Relaxed structures: P63mc AlN(10-10) on Pnma Ca2Sn(100)

3 cells of AlN(10-10) on 1 of Ca2Sn(100), with [0001] along [010]; the film is strained by +2.4% and +1.4% in the plane and −1.0% along its normal. The learned potential PET-MAD placed the film on the substrate, for up to three pairs of terminations. DFT then relaxed up to 6 Å on each side of the interface, with the rest of the substrate held and the rest of the film rigid, and the same atoms of each slab alone.

The interface (42 Al, 24 Ca, 42 N and 12 Sn atoms), relaxed in r2SCAN+rVV10:
120
Lattice="5.0405 0 0 0 9.5314 0 0 0 56" pbc="T T F"
Ca 1.26 7.791 7.351
Ca 1.258 3.996 7.835
Sn 3.782 5.948 8.484
Sn 1.26 1.107 8.899
Ca 3.781 9.007 9.59
Ca 3.786 3.029 10.476
Ca 1.264 6.538 10.939
Ca 1.26 0.686 12.037
Sn 1.26 3.724 12.748
Sn 3.78 8.49 12.741
Ca 3.78 5.442 13.479
Ca 3.78 1.751 14.543
Ca 1.26 7.78 14.9
Ca 1.26 4.089 15.963
Sn 1.26 1.042 16.702
Sn 3.78 5.807 16.695
Ca 3.78 8.855 17.433
Ca 3.78 3.015 18.496
Ca 1.26 6.517 18.854
Ca 1.26 0.676 19.917
Sn 3.78 8.49 20.648
Sn 1.26 3.724 20.655
Ca 3.78 5.442 21.387
Ca 3.78 1.751 22.45
Ca 1.26 7.78 22.808
Ca 1.26 4.089 23.871
Sn 1.26 1.042 24.609
Sn 3.78 5.807 24.602
Ca 3.759 8.832 25.312
Ca 3.772 3.028 26.437
Ca 1.257 6.433 26.961
Ca 1.206 0.495 27.784
Sn 3.673 8.347 28.422
Sn 1.286 3.587 28.863
Ca 3.813 5.478 29.809
Ca 3.761 1.767 30.002
Al 1.008 3.55 31.765
N 4.17 3.531 31.897
N 4.196 6.655 31.911
Al 0.986 0.38 31.998
N 4.207 0.441 31.966
Al 0.962 6.71 32.054
Al 3.598 8.314 32.621
N 1.68 1.976 32.71
N 1.671 5.119 32.711
N 1.668 8.307 32.698
Al 3.595 1.998 32.825
Al 3.59 5.085 32.772
Al 1.049 1.971 34.53
Al 1.046 5.117 34.534
Al 1.042 8.314 34.537
N 4.17 8.307 34.506
N 4.184 1.969 34.601
N 4.178 5.125 34.571
N 1.654 0.37 35.383
Al 3.577 0.355 35.394
N 1.658 3.546 35.396
Al 3.57 3.55 35.425
N 1.651 6.72 35.382
Al 3.575 6.73 35.389
Al 1.044 0.369 37.189
N 4.167 0.369 37.199
Al 1.044 3.546 37.189
N 4.167 3.546 37.199
Al 1.044 6.723 37.189
N 4.167 6.723 37.199
N 1.646 1.958 38.054
Al 3.563 1.957 38.064
N 1.646 5.135 38.054
Al 3.563 5.135 38.064
N 1.646 8.312 38.054
Al 3.563 8.312 38.064
Al 1.044 1.958 39.847
Al 1.044 5.135 39.847
Al 1.044 8.312 39.847
N 4.167 1.957 39.857
N 4.167 5.135 39.857
N 4.167 8.312 39.857
N 1.646 0.369 40.712
Al 3.563 0.369 40.722
N 1.646 3.546 40.712
Al 3.563 3.546 40.722
N 1.646 6.724 40.712
Al 3.563 6.723 40.722
Al 1.044 0.369 42.506
N 4.167 0.369 42.515
Al 1.044 3.546 42.506
N 4.167 3.546 42.515
Al 1.044 6.723 42.506
N 4.167 6.723 42.515
N 1.646 1.958 43.37
Al 3.563 1.957 43.38
N 1.646 5.135 43.37
Al 3.563 5.135 43.38
N 1.646 8.312 43.37
Al 3.563 8.312 43.38
Al 1.059 1.957 45.171
N 4.175 1.959 45.18
Al 1.059 5.134 45.171
N 4.175 5.136 45.18
Al 1.059 8.311 45.171
N 4.175 8.313 45.18
N 1.65 0.368 46.014
Al 3.552 0.37 45.994
N 1.65 3.545 46.014
Al 3.552 3.547 45.994
N 1.65 6.723 46.014
Al 3.552 6.724 45.994
Al 1.082 0.369 47.891
N 4.202 0.367 47.852
Al 1.082 3.546 47.891
N 4.202 3.544 47.852
Al 1.082 6.723 47.891
N 4.202 6.721 47.852
Al 3.447 1.956 48.431
Al 3.447 5.133 48.431
Al 3.447 8.311 48.431
N 1.686 1.957 48.602
N 1.686 5.134 48.602
N 1.686 8.312 48.602

The strained slab of P63mc AlN(10-10) alone (42 Al and 42 N atoms), relaxed in r2SCAN+rVV10:
84
Lattice="5.0405 0 0 0 9.5314 0 0 0 30.24" pbc="T T F"
N 4.152 0.379 6.798
N 4.152 3.556 6.798
N 4.152 6.733 6.798
Al 0.871 0.379 6.972
Al 0.871 3.556 6.972
Al 0.871 6.733 6.972
Al 3.549 1.967 7.507
Al 3.549 5.144 7.507
Al 3.549 8.322 7.507
N 1.626 1.967 7.559
N 1.626 5.144 7.559
N 1.626 8.322 7.559
Al 0.979 1.967 9.404
N 4.116 1.967 9.388
Al 0.979 5.144 9.404
N 4.116 5.144 9.388
Al 0.979 8.322 9.404
N 4.116 8.322 9.388
N 1.599 0.379 10.225
Al 3.525 0.379 10.227
N 1.599 3.556 10.225
Al 3.525 3.556 10.227
N 1.599 6.733 10.225
Al 3.525 6.733 10.227
Al 0.989 0.379 12.025
N 4.112 0.379 12.035
Al 0.989 3.556 12.025
N 4.112 3.556 12.035
Al 0.989 6.733 12.025
N 4.112 6.733 12.035
N 1.592 1.968 12.89
Al 3.509 1.967 12.9
N 1.592 5.145 12.89
Al 3.509 5.144 12.9
N 1.592 8.322 12.89
Al 3.509 8.322 12.9
Al 0.989 1.967 14.683
N 4.112 1.967 14.693
Al 0.989 5.144 14.683
N 4.112 5.144 14.693
Al 0.989 8.322 14.683
N 4.112 8.321 14.693
N 1.592 0.379 15.548
N 1.592 3.556 15.548
N 1.592 6.733 15.548
Al 3.509 0.379 15.558
Al 3.509 3.556 15.558
Al 3.509 6.733 15.558
Al 0.989 0.379 17.342
Al 0.989 3.556 17.342
Al 0.989 6.733 17.342
N 4.112 0.379 17.351
N 4.112 3.556 17.351
N 4.112 6.733 17.351
N 1.592 1.968 18.206
Al 3.509 1.967 18.216
N 1.592 5.145 18.206
Al 3.509 5.144 18.216
N 1.592 8.322 18.206
Al 3.509 8.322 18.216
Al 1.005 1.967 20.007
N 4.121 1.968 20.016
Al 1.005 5.144 20.007
N 4.121 5.145 20.016
Al 1.005 8.321 20.007
N 4.121 8.323 20.016
Al 3.497 0.38 20.83
Al 3.497 3.557 20.83
Al 3.497 6.734 20.83
N 1.595 0.378 20.85
N 1.595 3.555 20.85
N 1.595 6.732 20.85
Al 1.027 0.379 22.727
N 4.147 0.377 22.687
Al 1.027 3.556 22.727
N 4.147 3.554 22.687
Al 1.027 6.733 22.727
N 4.147 6.731 22.687
Al 3.392 1.966 23.267
Al 3.392 5.143 23.267
Al 3.392 8.32 23.267
N 1.631 1.967 23.437
N 1.631 5.144 23.437
N 1.631 8.321 23.437
